Relaxed surfaces of Ga4Al2O9 (C2/m)

Miller indices refer to the conventional cell with roughly a = 36.4 Å, b = 3.0 Å, c = 5.8 Å, beta = 104.0°. A slab's termination, or an adsorbate's site, needn't be the most stable one. Unless it was free, the lattice is the bulk crystal's, which may come from another functional.

A (100) slab with H added as an adsorbate (Al8Ga16HO36, net moment 0.7 μB), relaxed in r2SCAN with the first 46 atoms held:
61
Lattice="-5.9651 0 0 -2.9825 -5.7524 0 0 0 29.7979" pbc="T T F"
O -5.965 -2.576 5.778
O -2.983 -2.576 5.778
O -5.965 -0.164 5.76
O -2.983 -0.164 5.76
Al -4.474 -1.367 6.025
Al -1.491 -1.367 6.025
Ga -5.965 -4.251 6.603
Ga -2.983 -4.251 6.603
O -7.456 -4.261 7.702
O -4.474 -4.261 7.702
O -4.474 -1.345 7.826
O -1.491 -1.345 7.826
Ga -5.965 -1.383 8.876
Ga -2.983 -1.383 8.876
Al -7.456 -4.167 9.568
Al -4.474 -4.167 9.568
O -5.965 -5.495 9.748
O -2.983 -5.495 9.748
O -5.965 -3.018 9.675
O -2.983 -3.018 9.675
O -7.456 -4.345 11.538
O -4.474 -4.345 11.538
O -4.474 -1.195 11.648
O -1.491 -1.195 11.648
Ga -5.965 -5.717 11.75
Ga -2.983 -5.717 11.75
Ga -4.474 -2.786 12.547
Ga -1.491 -2.786 12.547
O -5.965 -2.825 13.612
O -2.983 -2.825 13.612
O -5.965 -5.609 13.686
O -2.983 -5.609 13.686
Ga -7.456 -5.648 14.75
Ga -4.474 -5.648 14.75
Ga -5.965 -2.717 15.548
Ga -2.983 -2.717 15.548
O -4.474 -1.486 15.649
O -1.491 -1.486 15.649
O -7.456 -4.089 15.76
O -4.474 -4.089 15.76
O -5.965 -2.939 17.55
O -2.983 -2.939 17.55
O -5.965 -5.416 17.623
O -2.983 -5.416 17.623
Al -7.456 -4.267 17.73
Al -4.474 -4.267 17.73
Ga -5.966 -1.294 18.418
Ga -2.983 -1.31 18.42
O -4.48 -1.339 19.517
O -1.487 -1.339 19.517
O -4.448 -4.151 19.589
O -7.482 -4.15 19.59
Ga -5.965 -4.225 20.599
Ga -2.982 -4.146 20.761
Al -4.413 -1.211 21.309
Al -1.558 -1.206 21.309
O -5.968 -0.139 21.547
O -2.982 -2.448 21.6
O -2.986 -0.042 21.572
O -5.956 -2.575 21.703
H -5.956 -2.858 22.641
